Relaxed structures from a DFT study of the C vacancy at the Si core of the Lomer edge dislocation in SiC (F-43m)

They can include metastable forms and reference structures, such as a clean host or a free molecule. Learned potentials proposed many of the starting structures, and made any amorphous part.

The defect in the dipole's cell (C279Si280, charge -1, net moment 1 μB), relaxed in r2SCAN:
559
Lattice="15.3561 -15.482 -1.5404 15.3562 15.482 1.5401 0 0 12.3218" pbc="T T T"
Si 15.304 -13.822 -0.001
C 13.908 -12.651 0
C 16.956 -12.725 -0.001
Si 15.74 -9.393 0.001
Si 18.818 -9.438 0
Si 12.733 -9.315 0
Si 9.727 -9.202 0
C 14.271 -8.261 0.001
C 17.306 -8.301 0.001
C 20.42 -8.344 0.003
C 8.187 -8.19 0.001
C 11.267 -8.202 0.001
Si 6.65 -5.153 0
Si 9.726 -5.152 0
Si 12.736 -5.065 0
Si 15.734 -4.989 0.002
Si 18.819 -4.947 0.002
Si 21.965 -4.883 0.001
Si 25.119 -4.885 0.001
C 8.187 -4.17 -0.001
C 5.177 -4.053 0
C 11.198 -4.054 0
C 14.173 -3.911 0.002
C 17.219 -3.861 0.002
C 20.341 -3.792 0.001
C 26.745 -3.794 0.001
C 23.543 -3.695 0.001
Si 7.037 -1.015 -0.007
Si 9.362 -1.01 -0.006
Si 4.132 -0.704 0.013
Si 12.238 -0.697 0.011
Si 1.104 -0.588 0.001
Si 15.268 -0.586 0
Si 18.364 -0.517 0.001
Si 28.721 -0.518 0.001
Si 21.553 -0.365 0
Si 25.533 -0.366 0
C 8.165 2.408 1.396
C 15.061 -14.907 1.54
Si 14.069 -11.562 1.54
Si 17.118 -11.632 1.539
C 18.754 -10.561 1.538
C 15.659 -10.488 1.54
C 12.674 -10.372 1.54
Si 8.187 -7.176 1.541
Si 11.27 -7.18 1.541
Si 14.285 -7.192 1.541
Si 17.323 -7.192 1.542
Si 20.431 -7.205 1.542
Si 23.542 -7.219 1.538
C 6.641 -6.17 1.541
C 9.733 -6.17 1.541
C 12.777 -6.115 1.541
C 15.788 -6.083 1.542
C 18.865 -6.074 1.543
C 21.988 -6.04 1.541
Si 8.19 -3.162 1.538
Si 5.251 -3.009 1.54
Si 11.131 -3.009 1.54
Si 14.054 -2.83 1.547
Si 17.101 -2.759 1.542
Si 20.259 -2.668 1.541
Si 26.827 -2.67 1.541
Si 23.543 -2.54 1.541
C 6.772 -2.037 1.534
C 9.607 -2.042 1.535
C 15.478 -1.675 1.542
C 18.567 -1.614 1.541
C 28.521 -1.614 1.541
C 21.775 -1.481 1.541
C 25.313 -1.482 1.541
Si 6.217 1.437 1.506
Si 10.172 1.414 1.488
Si 3.033 1.595 1.536
Si 13.343 1.588 1.531
Si 16.426 1.659 1.538
Si 19.443 1.758 1.54
Si 27.644 1.758 1.54
Si 22.255 2.086 1.54
Si 24.832 2.086 1.54
C 4.761 2.657 1.531
C 11.611 2.652 1.528
C 14.775 2.755 1.539
C 17.823 2.83 1.54
C 20.704 3.05 1.54
C 26.383 3.05 1.54
C 23.544 3.323 1.54
Si 6.605 5.946 1.531
Si 9.759 5.935 1.527
Si 12.91 6.036 1.538
Si 15.989 6.085 1.54
Si 18.997 6.166 1.54
Si 22.003 6.279 1.541
C 8.185 7.103 1.535
C 11.303 7.128 1.539
C 14.422 7.178 1.542
C 17.458 7.221 1.541
C 20.463 7.279 1.541
Si 18.996 10.415 1.541
Si 12.909 10.531 1.542
Si 15.996 10.491 1.542
C 14.511 11.619 1.542
C 17.559 11.572 1.543
C 3.908 -1.773 1.551
C 12.475 -1.778 1.551
Si 8.18 3.574 3.024
Si 15.31 -13.82 3.081
C 13.912 -12.652 3.081
C 16.963 -12.725 3.081
Si 15.744 -9.396 3.08
Si 18.825 -9.445 3.08
Si 12.735 -9.316 3.081
Si 9.727 -9.203 3.081
C 20.43 -8.358 3.08
C 14.274 -8.263 3.08
C 17.312 -8.306 3.08
C 8.187 -8.191 3.081
C 11.268 -8.203 3.081
Si 6.651 -5.153 3.081
Si 9.725 -5.152 3.081
Si 12.735 -5.067 3.082
Si 15.735 -4.991 3.083
Si 18.82 -4.948 3.081
Si 21.966 -4.885 3.081
Si 25.119 -4.887 3.081
C 8.187 -4.167 3.08
C 5.178 -4.052 3.081
C 11.198 -4.055 3.081
C 14.174 -3.913 3.085
C 17.218 -3.861 3.081
C 20.342 -3.793 3.081
C 26.745 -3.795 3.081
C 23.543 -3.696 3.081
Si 7.041 -1.028 3.076
Si 9.343 -1.031 3.075
Si 4.175 -0.675 3.079
Si 12.205 -0.681 3.077
Si 1.121 -0.584 3.08
Si 15.254 -0.585 3.079
Si 18.358 -0.516 3.08
Si 28.728 -0.517 3.08
Si 21.552 -0.365 3.08
Si 25.535 -0.366 3.08
C 5.896 0.387 3.072
C 10.484 0.383 3.073
C 2.792 0.515 3.08
C 13.584 0.513 3.079
C 16.671 0.574 3.081
C 19.765 0.673 3.081
C 27.323 0.673 3.081
C 22.725 1.069 3.081
C 24.362 1.069 3.081
Si 11.471 3.75 3.071
Si 4.901 3.758 3.075
Si 14.611 3.847 3.078
Si 17.66 3.918 3.08
Si 20.61 4.102 3.08
Si 26.476 4.102 3.08
Si 23.543 4.289 3.08
C 6.589 4.779 3.069
C 9.777 4.771 3.067
C 12.973 4.917 3.078
C 16.07 4.992 3.08
C 19.056 5.11 3.081
C 22.014 5.272 3.081
C 25.072 5.272 3.081
Si 11.295 8.269 3.081
Si 14.406 8.286 3.082
Si 17.445 8.288 3.081
Si 20.46 8.301 3.081
C 9.741 9.44 3.081
C 12.862 9.403 3.082
C 15.942 9.398 3.082
C 18.954 9.368 3.081
Si 14.628 12.721 3.082
Si 17.679 12.653 3.086
C 16.255 13.807 3.082
C 15.061 -14.907 4.621
Si 14.069 -11.562 4.621
Si 17.118 -11.632 4.622
C 18.754 -10.561 4.622
C 15.659 -10.488 4.621
C 12.674 -10.372 4.621
Si 8.187 -7.176 4.621
Si 11.27 -7.181 4.621
Si 14.285 -7.193 4.62
Si 17.324 -7.193 4.62
Si 20.431 -7.205 4.619
Si 23.542 -7.219 4.623
C 6.641 -6.17 4.621
C 9.732 -6.17 4.621
C 12.777 -6.116 4.621
C 15.79 -6.086 4.62
C 18.865 -6.074 4.618
C 21.988 -6.041 4.62
Si 8.189 -3.162 4.621
Si 5.253 -3.007 4.621
Si 11.126 -3.01 4.621
Si 14.044 -2.823 4.621
Si 17.097 -2.758 4.62
Si 20.257 -2.668 4.62
Si 26.829 -2.67 4.62
Si 23.543 -2.54 4.62
C 6.771 -2.036 4.621
C 9.606 -2.039 4.621
C 3.927 -1.755 4.621
C 12.451 -1.759 4.621
C 15.469 -1.671 4.621
C 18.563 -1.612 4.62
C 28.525 -1.613 4.62
C 21.773 -1.481 4.62
C 25.315 -1.481 4.62
Si 6.235 1.437 4.621
Si 10.149 1.429 4.621
Si 3.045 1.598 4.621
Si 13.33 1.594 4.621
Si 16.42 1.66 4.621
Si 19.44 1.758 4.621
Si 27.646 1.759 4.621
Si 22.255 2.086 4.621
Si 24.832 2.086 4.621
C 8.179 2.404 4.621
C 4.774 2.656 4.621
C 11.6 2.654 4.621
C 14.767 2.755 4.621
C 17.818 2.83 4.621
C 20.702 3.049 4.621
C 26.385 3.049 4.621
C 23.544 3.323 4.621
Si 6.621 5.933 4.621
Si 9.747 5.926 4.621
Si 12.903 6.03 4.621
Si 15.985 6.084 4.621
Si 18.995 6.165 4.621
Si 22.003 6.278 4.621
C 8.185 7.1 4.621
C 11.296 7.118 4.621
C 14.417 7.173 4.621
C 17.456 7.219 4.621
C 20.462 7.278 4.621
Si 18.997 10.415 4.621
Si 12.908 10.529 4.621
Si 15.996 10.49 4.623
C 14.512 11.619 4.622
C 17.56 11.572 4.625
Si 15.304 -13.822 6.162
C 13.908 -12.652 6.161
C 16.956 -12.725 6.162
Si 15.741 -9.394 6.161
Si 18.818 -9.438 6.161
Si 12.733 -9.315 6.161
Si 9.727 -9.203 6.161
C 14.271 -8.261 6.161
C 17.306 -8.302 6.16
C 20.421 -8.344 6.158
C 8.187 -8.19 6.161
C 11.267 -8.203 6.161
Si 6.651 -5.153 6.161
Si 9.725 -5.152 6.161
Si 12.735 -5.067 6.16
Si 15.734 -4.99 6.158
Si 18.819 -4.947 6.158
Si 21.965 -4.883 6.16
Si 25.12 -4.885 6.16
C 8.187 -4.167 6.161
C 5.179 -4.052 6.161
C 11.198 -4.055 6.16
C 14.173 -3.913 6.156
C 17.218 -3.861 6.159
C 20.341 -3.792 6.16
C 26.746 -3.794 6.16
C 23.543 -3.695 6.16
Si 7.041 -1.028 6.166
Si 9.343 -1.031 6.167
Si 4.175 -0.675 6.163
Si 12.205 -0.681 6.165
Si 1.12 -0.584 6.162
Si 15.254 -0.585 6.162
Si 18.358 -0.517 6.161
Si 28.728 -0.517 6.161
Si 21.551 -0.365 6.161
Si 25.535 -0.366 6.161
C 5.895 0.387 6.17
C 10.484 0.383 6.17
C 2.792 0.515 6.162
C 13.585 0.513 6.162
C 16.671 0.574 6.161
C 19.765 0.672 6.161
C 27.323 0.673 6.161
C 22.725 1.069 6.161
C 24.362 1.069 6.161
Si 8.18 3.574 6.217
Si 11.471 3.75 6.171
Si 4.901 3.758 6.167
Si 14.611 3.847 6.163
Si 17.66 3.918 6.162
Si 20.61 4.102 6.161
Si 26.476 4.102 6.161
Si 23.543 4.289 6.161
C 6.589 4.779 6.172
C 9.777 4.771 6.175
C 12.974 4.917 6.163
C 16.07 4.992 6.161
C 19.056 5.11 6.161
C 22.014 5.272 6.161
C 25.072 5.272 6.161
Si 11.295 8.269 6.161
Si 14.406 8.285 6.16
Si 17.445 8.288 6.161
Si 20.461 8.301 6.161
C 9.741 9.439 6.161
C 12.862 9.403 6.16
C 15.941 9.397 6.16
C 18.955 9.367 6.161
Si 14.632 12.722 6.16
Si 17.689 12.661 6.161
C 16.263 13.811 6.161
C 15.046 -14.911 7.701
Si 14.062 -11.562 7.702
Si 17.102 -11.63 7.703
C 18.734 -10.551 7.702
C 15.649 -10.485 7.701
C 12.67 -10.37 7.701
Si 8.188 -7.176 7.701
Si 11.27 -7.18 7.701
Si 14.283 -7.191 7.701
Si 17.319 -7.189 7.7
Si 20.424 -7.195 7.698
Si 23.541 -7.21 7.702
C 6.641 -6.17 7.701
C 9.733 -6.169 7.701
C 12.775 -6.114 7.701
C 15.786 -6.081 7.7
C 18.861 -6.069 7.699
C 21.985 -6.034 7.7
Si 8.19 -3.162 7.704
Si 5.251 -3.009 7.702
Si 11.131 -3.009 7.702
Si 14.053 -2.83 7.695
Si 17.101 -2.759 7.7
Si 20.258 -2.668 7.7
Si 26.827 -2.67 7.7
Si 23.542 -2.54 7.701
C 6.772 -2.037 7.708
C 9.607 -2.042 7.707
C 3.908 -1.773 7.691
C 12.475 -1.778 7.691
C 15.478 -1.676 7.7
C 18.567 -1.614 7.7
C 28.521 -1.614 7.7
C 21.774 -1.481 7.701
C 25.313 -1.482 7.701
Si 6.217 1.437 7.736
Si 3.033 1.595 7.706
Si 13.343 1.588 7.711
Si 16.426 1.659 7.703
Si 19.443 1.757 7.702
Si 27.644 1.758 7.701
Si 22.255 2.086 7.701
Si 24.832 2.086 7.701
C 4.761 2.657 7.711
C 11.611 2.653 7.713
C 14.775 2.755 7.703
C 17.823 2.83 7.701
C 20.704 3.05 7.701
C 26.383 3.05 7.701
C 23.544 3.323 7.701
Si 6.605 5.946 7.71
Si 9.759 5.936 7.714
Si 12.91 6.036 7.704
Si 15.989 6.085 7.702
Si 18.997 6.166 7.701
Si 22.003 6.279 7.701
C 8.185 7.103 7.707
C 11.303 7.128 7.702
C 14.422 7.177 7.7
C 17.459 7.22 7.701
C 20.463 7.279 7.701
Si 18.998 10.415 7.7
Si 12.91 10.531 7.699
Si 15.997 10.49 7.699
C 14.513 11.62 7.699
C 17.561 11.572 7.697
Si 10.172 1.414 7.754
C 8.165 2.409 7.846
Si 15.284 -13.822 9.242
C 13.894 -12.651 9.242
C 16.914 -12.725 9.242
Si 15.737 -9.392 9.241
Si 18.811 -9.433 9.241
Si 12.731 -9.314 9.241
Si 9.727 -9.202 9.242
C 14.269 -8.26 9.241
C 17.301 -8.298 9.241
C 20.407 -8.327 9.241
C 8.187 -8.189 9.242
C 11.266 -8.202 9.241
Si 6.651 -5.153 9.242
Si 9.726 -5.152 9.242
Si 12.735 -5.065 9.242
Si 15.733 -4.988 9.241
Si 18.818 -4.946 9.241
Si 21.965 -4.881 9.241
Si 25.12 -4.883 9.241
C 8.187 -4.169 9.243
C 5.178 -4.053 9.242
C 11.198 -4.054 9.242
C 14.172 -3.91 9.24
C 17.219 -3.861 9.241
C 20.341 -3.791 9.241
C 26.745 -3.793 9.241
C 23.543 -3.694 9.241
Si 7.037 -1.015 9.249
Si 9.362 -1.01 9.248
Si 4.132 -0.704 9.229
Si 12.238 -0.697 9.231
Si 1.104 -0.589 9.241
Si 15.268 -0.586 9.242
Si 18.364 -0.517 9.241
Si 28.721 -0.518 9.241
Si 21.553 -0.365 9.241
Si 25.533 -0.366 9.241
C 5.796 0.324 9.222
C 10.599 0.316 9.226
C 2.76 0.503 9.241
C 13.62 0.5 9.242
C 16.687 0.57 9.241
C 19.772 0.671 9.241
C 27.317 0.671 9.241
C 22.727 1.069 9.241
C 24.361 1.068 9.241
Si 4.874 3.77 9.246
Si 14.628 3.846 9.247
Si 17.668 3.918 9.243
Si 20.613 4.102 9.242
Si 26.473 4.103 9.242
Si 23.544 4.289 9.242
C 12.994 4.926 9.242
C 16.082 4.995 9.241
C 19.061 5.111 9.241
C 22.016 5.273 9.241
C 25.071 5.273 9.241
Si 11.302 8.28 9.239
Si 14.409 8.288 9.24
Si 17.447 8.289 9.241
Si 20.461 8.301 9.241
C 9.743 9.445 9.241
C 12.868 9.409 9.239
C 15.944 9.4 9.24
C 18.955 9.368 9.241
Si 14.629 12.72 9.24
Si 17.679 12.653 9.236
C 16.255 13.807 9.24
Si 11.504 3.746 9.265
C 6.544 4.822 9.252
C 9.816 4.805 9.265
Si 8.18 3.671 9.457
C 15.046 -14.91 10.782
Si 14.062 -11.562 10.781
Si 17.102 -11.63 10.78
C 18.734 -10.551 10.781
C 15.649 -10.485 10.782
C 12.67 -10.37 10.782
Si 8.188 -7.176 10.782
Si 11.27 -7.18 10.782
Si 14.283 -7.191 10.782
Si 17.319 -7.189 10.783
Si 20.424 -7.195 10.784
Si 23.541 -7.21 10.78
C 6.641 -6.17 10.782
C 9.733 -6.17 10.782
C 12.776 -6.114 10.782
C 15.786 -6.081 10.782
C 18.861 -6.069 10.784
C 21.986 -6.035 10.782
Si 8.191 -3.162 10.782
Si 5.25 -3.008 10.782
Si 11.13 -3.005 10.782
Si 14.052 -2.826 10.782
Si 17.102 -2.76 10.782
Si 20.259 -2.668 10.782
Si 26.826 -2.67 10.782
Si 23.542 -2.54 10.782
C 6.773 -2.038 10.782
C 9.604 -2.039 10.782
C 3.906 -1.772 10.782
C 12.472 -1.772 10.782
C 15.481 -1.677 10.782
C 18.569 -1.614 10.782
C 28.519 -1.615 10.782
C 21.775 -1.482 10.782
C 25.312 -1.482 10.782
Si 5.944 1.341 10.782
Si 10.298 1.406 10.784
Si 2.974 1.592 10.782
Si 13.385 1.597 10.782
Si 16.446 1.66 10.782
Si 19.451 1.758 10.782
Si 27.637 1.758 10.782
Si 22.258 2.086 10.782
Si 24.83 2.086 10.782
C 11.759 2.641 10.782
C 4.639 2.66 10.782
C 14.823 2.749 10.782
C 17.84 2.829 10.782
C 20.709 3.05 10.782
C 26.379 3.051 10.782
C 23.544 3.324 10.782
Si 6.583 5.976 10.782
Si 9.78 5.97 10.782
Si 12.917 6.04 10.782
Si 15.993 6.086 10.782
Si 18.999 6.166 10.782
Si 22.004 6.279 10.782
C 8.184 7.116 10.782
C 11.318 7.147 10.782
C 14.428 7.181 10.782
C 17.461 7.222 10.782
C 20.464 7.28 10.782
Si 18.997 10.415 10.782
Si 12.91 10.532 10.781
Si 15.997 10.491 10.781
C 14.512 11.62 10.781
C 17.559 11.572 10.78
Si 8.182 3.668 12.104
C 5.796 0.324 12.342
C 10.6 0.315 12.34
C 2.761 0.503 12.323
C 13.62 0.5 12.321
C 16.687 0.57 12.323
C 19.772 0.671 12.322
C 27.316 0.671 12.322
C 22.727 1.069 12.322
C 24.361 1.069 12.322
Si 11.504 3.746 12.298
Si 4.874 3.771 12.317
Si 14.628 3.846 12.317
Si 17.668 3.918 12.321
Si 20.613 4.102 12.322
Si 26.473 4.103 12.322
Si 23.544 4.289 12.322
C 6.545 4.822 12.31
C 9.816 4.804 12.298
C 12.994 4.926 12.321
C 16.082 4.995 12.322
C 19.061 5.111 12.322
C 22.016 5.273 12.322
C 25.071 5.273 12.322
Si 11.302 8.28 12.324
Si 14.409 8.289 12.323
Si 17.447 8.289 12.322
Si 20.461 8.301 12.322
C 9.743 9.446 12.323
C 12.867 9.409 12.324
C 15.944 9.4 12.323
C 18.955 9.368 12.322
Si 14.626 12.72 12.322
Si 17.677 12.653 12.322
C 16.251 13.805 12.322
